Relaxed structures: Cccm SrGa2Te4(010) on P42/mnm TiO2(110)

1 cell of SrGa2Te4(010) on 4 of TiO2(110), with [100] along [1-10]; the film is strained by +1.0% and −3.5% in the plane and +1.2% along its normal. The learned potential PET-MAD placed the film on the substrate, for up to three pairs of terminations. DFT then relaxed up to 6 Å on each side of the interface, with the rest of the substrate held and the rest of the film rigid, and the same atoms of each slab alone.

The interface (16 Ga, 96 O, 8 Sr, 32 Te and 48 Ti atoms), relaxed in r2SCAN+rVV10:
200
Lattice="0 6.4877 0 -11.8296 0 0 0 0 57.6" pbc="T T F"
O -11.819 6.484 7.201
O -8.862 6.484 7.201
O -5.905 6.484 7.201
O -2.947 6.484 7.201
Ti -10.333 0.003 8.263
Ti -7.375 0.003 8.263
Ti -4.418 0.003 8.263
Ti -1.461 0.003 8.263
O -10.346 2.026 8.329
O -7.389 2.026 8.329
O -4.431 2.026 8.329
O -1.474 2.026 8.329
O -10.345 4.46 8.335
O -7.387 4.46 8.335
O -4.43 4.46 8.335
O -1.473 4.46 8.335
Ti -11.826 3.245 8.657
Ti -8.869 3.245 8.657
Ti -5.911 3.245 8.657
Ti -2.954 3.245 8.657
O -8.872 0.003 9.74
O -5.915 0.003 9.74
O -2.957 0.003 9.74
O 0 0.003 9.74
O -8.872 3.242 10.454
O -5.915 3.242 10.454
O -2.957 3.242 10.454
O 0 3.242 10.454
Ti -11.818 6.487 11.592
Ti -8.861 6.487 11.592
Ti -5.903 6.487 11.592
Ti -2.946 6.487 11.592
O -10.351 1.298 11.701
O -7.394 1.298 11.701
O -4.436 1.298 11.701
O -1.479 1.298 11.701
O -10.352 5.187 11.7
O -7.394 5.187 11.7
O -4.437 5.187 11.7
O -1.48 5.187 11.7
Ti -10.351 3.243 11.812
Ti -7.394 3.243 11.812
Ti -4.437 3.243 11.812
Ti -1.479 3.243 11.812
O -8.872 3.244 12.988
O -5.915 3.244 12.988
O -2.957 3.244 12.988
O 0 3.244 12.988
O -8.872 0 13.692
O -5.915 0 13.692
O -2.957 0 13.692
O 0 0 13.692
Ti -10.351 0 14.962
Ti -7.394 0 14.962
Ti -4.436 0 14.962
Ti -1.479 0 14.962
O -10.351 1.974 14.962
O -7.394 1.974 14.962
O -4.436 1.974 14.962
O -1.479 1.974 14.962
Ti -8.872 3.244 14.962
Ti -5.915 3.244 14.962
Ti -2.957 3.244 14.962
Ti 0 3.244 14.962
O -10.351 4.514 14.962
O -7.394 4.514 14.962
O -4.436 4.514 14.962
O -1.479 4.514 14.962
O -8.872 0 16.232
O -5.915 0 16.232
O -2.957 0 16.232
O 0 0 16.232
O -8.872 3.244 16.936
O -5.915 3.244 16.936
O -2.957 3.244 16.936
O 0 3.244 16.936
Ti -8.872 0 18.206
Ti -5.915 0 18.206
Ti -2.957 0 18.206
Ti 0 0 18.206
O -10.351 1.27 18.206
O -7.394 1.27 18.206
O -4.436 1.27 18.206
O -1.479 1.27 18.206
Ti -10.351 3.244 18.206
Ti -7.394 3.244 18.206
Ti -4.436 3.244 18.206
Ti -1.479 3.244 18.206
O -10.351 5.218 18.206
O -7.394 5.218 18.206
O -4.436 5.218 18.206
O -1.479 5.218 18.206
O -8.872 3.244 19.476
O -5.915 3.244 19.476
O -2.957 3.244 19.476
O 0 3.244 19.476
O -8.872 0 20.18
O -5.915 0 20.18
O -2.957 0 20.18
O 0 0 20.18
Ti -10.347 0.013 21.372
Ti -7.393 0.012 21.38
Ti -4.44 0.011 21.372
Ti -1.479 0.011 21.366
O -1.478 1.952 21.447
O -1.479 4.538 21.448
O -10.351 1.953 21.457
O -7.394 1.953 21.474
O -4.434 1.952 21.456
Ti -11.824 3.255 21.495
Ti -2.963 3.254 21.495
O -10.353 4.538 21.456
O -7.392 4.537 21.474
O -4.436 4.537 21.458
Ti -8.871 3.256 21.563
Ti -5.917 3.252 21.563
O -8.875 0.002 22.747
O -5.912 0.003 22.747
O -2.955 0.003 22.733
O -0.002 0.001 22.733
O -11.828 3.245 23.401
O -5.9 3.237 23.438
O -2.958 3.244 23.402
O -8.886 3.252 23.438
Ti -11.825 0.017 24.529
Ti -8.871 0.016 24.55
Ti -5.915 6.471 24.55
Ti -2.962 6.471 24.53
Ti -1.478 3.244 24.694
O -10.359 1.239 24.836
O -4.427 5.248 24.836
O -7.393 1.221 24.858
O -4.429 1.206 24.869
O -1.476 1.219 24.854
Ti -7.393 3.243 24.902
Ti -4.442 3.221 24.894
Ti -10.344 3.266 24.894
O -10.358 5.281 24.868
O -7.393 5.266 24.857
O -1.481 5.268 24.852
O -2.896 3.208 25.948
O -0.06 3.279 25.947
O -5.9 3.224 25.962
O -8.886 3.263 25.962
Sr -1.476 3.238 27.996
Te -10.348 1.616 28.536
Te -4.428 4.862 28.539
Te -6.528 1.599 30.532
Te -8.247 4.878 30.53
Ga -10.296 0.004 30.555
Ga -10.261 3.229 30.628
Ga -4.514 3.248 30.63
Ga -4.479 6.474 30.557
Te -2.412 1.62 30.691
Te -0.532 4.857 30.688
Te -10.334 1.589 32.686
Te -4.441 4.888 32.688
Sr -7.387 6.483 33.511
Sr -1.472 6.481 33.513
Te -4.42 1.552 34.4
Te -10.355 4.926 34.399
Ga -10.337 3.23 36.386
Ga -4.432 3.245 36.385
Ga -10.348 0 36.546
Te -8.268 1.607 36.466
Te -0.588 1.626 36.466
Te -6.505 4.869 36.466
Te -2.354 4.856 36.47
Ga -4.426 6.476 36.545
Te -4.44 1.684 38.53
Te -10.336 4.796 38.531
Sr -7.387 3.239 39.421
Sr -1.472 3.237 39.424
Te -10.355 1.682 40.31
Te -4.42 4.796 40.31
Ga -4.432 0.002 42.296
Ga -10.337 6.473 42.296
Te -6.505 1.625 42.377
Te -2.354 1.612 42.38
Te -8.268 4.851 42.377
Te -0.588 4.87 42.377
Ga -10.348 3.244 42.456
Ga -4.426 3.232 42.456
Te -10.336 1.552 44.442
Te -4.44 4.928 44.44
Sr -7.387 6.483 45.332
Sr -1.472 6.481 45.334
Te -4.414 1.624 46.208
Te -10.354 4.853 46.203
Te -8.355 1.502 48.142
Te -6.41 4.97 48.13
Ga -10.443 3.157 48.192
Ga -4.32 3.314 48.198
Te -0.624 1.541 48.347
Ga -4.327 0.1 48.371
Te -2.312 4.938 48.364
Ga -10.442 6.373 48.369
Te -4.448 1.797 50.394
Te -10.344 4.678 50.392
Sr -7.391 3.251 50.52

The strained slab of Cccm SrGa2Te4(010) alone (16 Ga, 8 Sr and 32 Te atoms), relaxed in r2SCAN+rVV10:
56
Lattice="0 6.4877 0 -11.8296 0 0 0 0 35.84" pbc="T T F"
Sr -1.474 3.241 6.76
Te -10.361 1.778 6.929
Te -4.419 4.694 6.931
Ga -10.262 0.088 8.948
Ga -4.511 6.385 8.95
Te -6.529 1.542 8.967
Te -8.244 4.933 8.96
Ga -4.533 3.176 9.12
Ga -10.238 3.297 9.116
Te -2.446 1.535 9.194
Te -0.497 4.937 9.196
Te -10.325 1.612 11.106
Te -4.447 4.863 11.109
Sr -7.387 6.482 12.008
Sr -1.472 6.479 12.011
Te -4.42 1.551 12.898
Te -10.355 4.925 12.897
Ga -10.336 3.228 14.884
Ga -4.432 3.244 14.883
Te -8.268 1.606 14.964
Te -0.588 1.625 14.964
Te -6.504 4.868 14.964
Te -2.354 4.854 14.968
Ga -10.348 6.486 15.044
Ga -4.426 6.474 15.043
Te -4.439 1.683 17.028
Te -10.335 4.795 17.029
Sr -7.387 3.238 17.919
Sr -1.472 3.236 17.922
Te -10.355 1.681 18.808
Te -4.42 4.795 18.808
Ga -4.432 0 20.794
Ga -10.336 6.472 20.794
Te -6.504 1.624 20.875
Te -2.354 1.611 20.878
Te -8.268 4.85 20.875
Te -0.588 4.869 20.875
Ga -10.348 3.243 20.954
Ga -4.426 3.231 20.954
Te -10.335 1.551 22.94
Te -4.439 4.927 22.938
Sr -7.387 6.482 23.83
Sr -1.472 6.479 23.832
Te -4.413 1.623 24.706
Te -10.354 4.852 24.701
Te -8.354 1.501 26.64
Te -6.41 4.969 26.628
Ga -10.442 3.156 26.69
Ga -4.32 3.313 26.696
Te -0.624 1.54 26.845
Ga -4.327 0.099 26.869
Te -2.312 4.937 26.862
Ga -10.442 6.372 26.867
Te -4.447 1.796 28.892
Te -10.344 4.676 28.89
Sr -7.39 3.25 29.018
